Relaxed structures: LaSeO3F

Films of LaSeO3F were cut with (010) or (100) faces. Each has the bulk's composition, and bare surfaces. Indices refer to the conventional cell of the ordered crystal (P-1). The in-plane lattice was held at the bulk's, and all atoms relaxed.

LaSeO3F (P-1), relaxed in PBEsol:
{"group": "P-1", "cell": {"a": 4.655, "b": 6.766, "c": 7.374, "alpha": 90.12, "beta": 90.2, "gamma": 99.07}, "sites": [["F", "2i", 0.4465, 0.8357, 0.7502], ["La", "2i", 0.0505, 0.1445, 0.2504], ["O", "2i", 0.0769, 0.1843, 0.9226], ["O", "2i", 0.0808, 0.1842, 0.5782], ["O", "2i", 0.0818, 0.5019, 0.2505], ["Se", "2i", 0.1823, 0.3547, 0.7512]]}

LaSeO3F (P-1), relaxed in HSE06:
{"group": "P-1", "cell": {"a": 4.695, "b": 6.827, "c": 7.396, "alpha": 90.04, "beta": 90.07, "gamma": 96.62}, "sites": [["F", "2i", 0.4558, 0.8441, 0.7502], ["La", "2i", 0.0448, 0.1466, 0.2501], ["O", "2i", 0.0572, 0.4985, 0.2501], ["O", "2i", 0.0742, 0.1822, 0.92], ["O", "2i", 0.0754, 0.1822, 0.5802], ["Se", "2i", 0.186, 0.3425, 0.7504]]}

The (010) surface of LaSeO3F (P-1), 13.4 Å film, relaxed in r2SCAN:
24
Lattice="7.4051 -0.0028 0 -0.0283 4.6947 0 0 0 24.4313" pbc="T T F"
F 5.557 3.249 6.083
O 0.516 0.802 6.518
O 3.219 0.789 6.516
La 5.569 0.915 6.508
Se 1.865 0.118 7.311
O 1.87 0.963 8.786
O 5.568 1.039 8.767
Se 5.579 2.078 10.101
La 1.874 1.144 11.102
O 6.836 1.443 11.052
O 4.311 1.465 11.054
F 1.853 3.487 11.219
F 5.569 3.356 13.212
La 5.576 1.005 13.329
O 0.614 0.706 13.38
O 3.139 0.684 13.378
Se 1.872 0.07 14.33
O 5.581 1.185 15.646
O 1.882 1.11 15.664
Se 5.586 2.03 17.12
La 1.881 1.233 17.924
O 6.935 1.347 17.913
O 4.232 1.36 17.915
F 1.865 3.594 18.348

The (010) surface of LaSeO3F (P-1), 13.4 Å film, relaxed in PBEsol:
24
Lattice="7.3738 0.0015 0 -0.0254 4.6553 0 0 0 24.4313" pbc="T T F"
F 5.537 3.211 6.067
O 0.5 0.792 6.534
O 3.224 0.783 6.532
La 5.548 0.897 6.507
Se 1.86 0.113 7.335
O 1.864 0.962 8.818
O 5.548 0.984 8.755
Se 5.555 2.036 10.091
La 1.867 1.126 11.119
O 4.285 1.424 11.059
O 6.818 1.408 11.058
F 1.849 3.45 11.235
F 5.546 3.34 13.196
La 5.553 1.009 13.312
O 0.602 0.726 13.373
O 3.135 0.711 13.372
Se 1.865 0.099 14.34
O 5.556 1.173 15.614
O 1.872 1.151 15.677
Se 5.56 2.022 17.097
La 1.872 1.238 17.924
O 6.92 1.342 17.898
O 4.196 1.351 17.899
F 1.858 3.579 18.364

The (010) surface of LaSeO3F (P-1), 13.4 Å film, relaxed in r2SCAN+D3(BJ)-ATM:
24
Lattice="7.3815 -0.0158 0 -0.0364 4.6825 0 0 0 24.4313" pbc="T T F"
F 5.531 3.239 6.078
O 0.509 0.793 6.528
O 3.203 0.769 6.525
La 5.546 0.912 6.512
Se 1.851 0.103 7.324
O 1.86 0.954 8.794
O 5.544 1.051 8.772
Se 5.562 2.087 10.106
La 1.866 1.136 11.108
O 6.814 1.438 11.053
O 4.293 1.477 11.057
F 1.836 3.474 11.225
F 5.55 3.339 13.206
La 5.556 0.994 13.323
O 0.608 0.692 13.378
O 3.13 0.653 13.375
Se 1.86 0.042 14.325
O 5.562 1.176 15.638
O 1.878 1.078 15.66
Se 5.572 2.027 17.107
La 1.877 1.217 17.919
O 6.914 1.337 17.903
O 4.219 1.361 17.906
F 1.856 3.573 18.353

The (010) surface of LaSeO3F (P-1), 13.4 Å film, relaxed in HSE06:
24
Lattice="7.3938 0.0082 0 -0.0213 4.691 0 0 0 24.4313" pbc="T T F"
F 5.554 3.261 6.083
O 0.52 0.818 6.523
O 3.214 0.815 6.522
La 5.563 0.931 6.52
Se 1.867 0.142 7.303
O 1.868 0.962 8.781
O 5.564 1.037 8.771
Se 5.569 2.062 10.104
La 1.872 1.141 11.09
O 6.823 1.442 11.051
O 4.312 1.451 11.052
F 1.858 3.482 11.202
F 5.563 3.367 13.23
La 5.57 1.017 13.341
O 0.619 0.716 13.381
O 3.131 0.707 13.38
Se 1.873 0.096 14.327
O 1.878 1.121 15.66
O 5.574 1.196 15.651
Se 5.576 2.016 17.129
La 1.879 1.227 17.911
O 4.228 1.343 17.91
O 6.922 1.34 17.909
F 1.867 3.588 18.348

The (100) surface of LaSeO3F (P-1), 9.2 Å film, relaxed in r2SCAN:
24
Lattice="6.7938 -0.0003 0 -0.0253 7.4051 0 0 0 21.7019" pbc="T T F"
F 5.91 5.559 6.476
Se 2.977 5.591 7.552
O 1.91 4.292 7.982
O 1.904 6.883 7.986
O 4.127 1.897 8.347
La 1.766 1.887 8.514
La 6.5 5.581 8.528
O 4.066 5.592 8.816
O 6.395 0.627 8.95
O 6.394 3.139 9.009
Se 5.347 1.87 9.5
F 2.169 1.872 10.706
F 0.016 5.62 10.996
Se 3.632 5.621 12.202
O 2.584 4.353 12.693
O 2.584 6.865 12.752
O 4.912 1.9 12.886
La 2.479 1.911 13.174
La 0.419 5.605 13.188
O 4.852 5.595 13.355
O 0.281 0.609 13.716
O 0.275 3.2 13.719
Se 6.002 1.901 14.15
F 3.069 1.932 15.226

The (100) surface of LaSeO3F (P-1), 9.2 Å film, relaxed in PBEsol:
24
Lattice="6.7661 0.0007 0 -0.0241 7.3737 0 0 0 21.7019" pbc="T T F"
F 5.804 5.542 6.528
Se 3.008 5.57 7.601
O 1.916 4.265 8.006
O 1.909 6.867 8.01
O 4.11 1.889 8.34
La 1.77 1.881 8.54
La 6.503 5.561 8.534
O 4.079 5.57 8.893
O 6.399 0.617 8.951
O 6.398 3.138 9
Se 5.338 1.867 9.497
F 2.189 1.869 10.714
F -0.012 5.592 10.988
Se 3.605 5.594 12.204
O 2.545 4.323 12.702
O 4.864 1.891 12.809
O 2.544 6.844 12.751
La 2.44 1.901 13.168
La 0.408 5.58 13.162
O 4.833 5.573 13.361
O 0.268 0.594 13.692
O 0.261 3.196 13.695
Se 5.935 1.892 14.101
F 3.139 1.919 15.174

The (100) surface of LaSeO3F (P-1), 9.2 Å film, relaxed in r2SCAN+D3(BJ)-ATM:
24
Lattice="6.748 -0.0076 0 -0.0332 7.3814 0 0 0 21.7019" pbc="T T F"
F 5.819 5.521 6.499
Se 2.949 5.571 7.552
O 1.878 4.271 7.966
O 1.87 6.862 7.973
O 4.096 1.892 8.353
La 1.739 1.879 8.512
La 6.44 5.55 8.547
O 4.011 5.57 8.839
O 6.341 0.611 8.983
O 6.343 3.123 9.071
Se 5.289 1.85 9.533
F 2.17 1.853 10.699
F -0.008 5.613 11.003
Se 3.621 5.608 12.169
O 2.567 4.335 12.631
O 2.569 6.847 12.719
O 4.899 1.888 12.863
La 2.47 1.908 13.155
La 0.423 5.587 13.19
O 4.814 5.566 13.349
O 0.292 0.604 13.729
O 0.284 3.195 13.736
Se 5.961 1.887 14.15
F 3.091 1.936 15.203

The (100) surface of LaSeO3F (P-1), 9.2 Å film, relaxed in HSE06:
24
Lattice="6.8235 0.0047 0 -0.02 7.3937 0 0 0 21.7019" pbc="T T F"
F 6 5.564 6.438
Se 2.984 5.584 7.546
O 1.934 4.294 7.995
O 1.928 6.868 7.996
O 4.152 1.892 8.353
La 1.796 1.886 8.534
La 6.533 5.58 8.494
O 4.107 5.586 8.769
O 6.435 0.64 8.916
O 6.432 3.133 8.951
Se 5.399 1.878 9.463
F 2.157 1.881 10.725
F 0.043 5.601 10.977
Se 3.625 5.609 12.239
O 2.591 4.353 12.751
O 2.588 6.847 12.786
O 4.916 1.901 12.933
La 2.49 1.906 13.208
La 0.404 5.596 13.168
O 4.872 5.595 13.349
O 0.272 0.615 13.706
O 0.266 3.188 13.707
Se 6.04 1.903 14.156
F 3.024 1.923 15.264
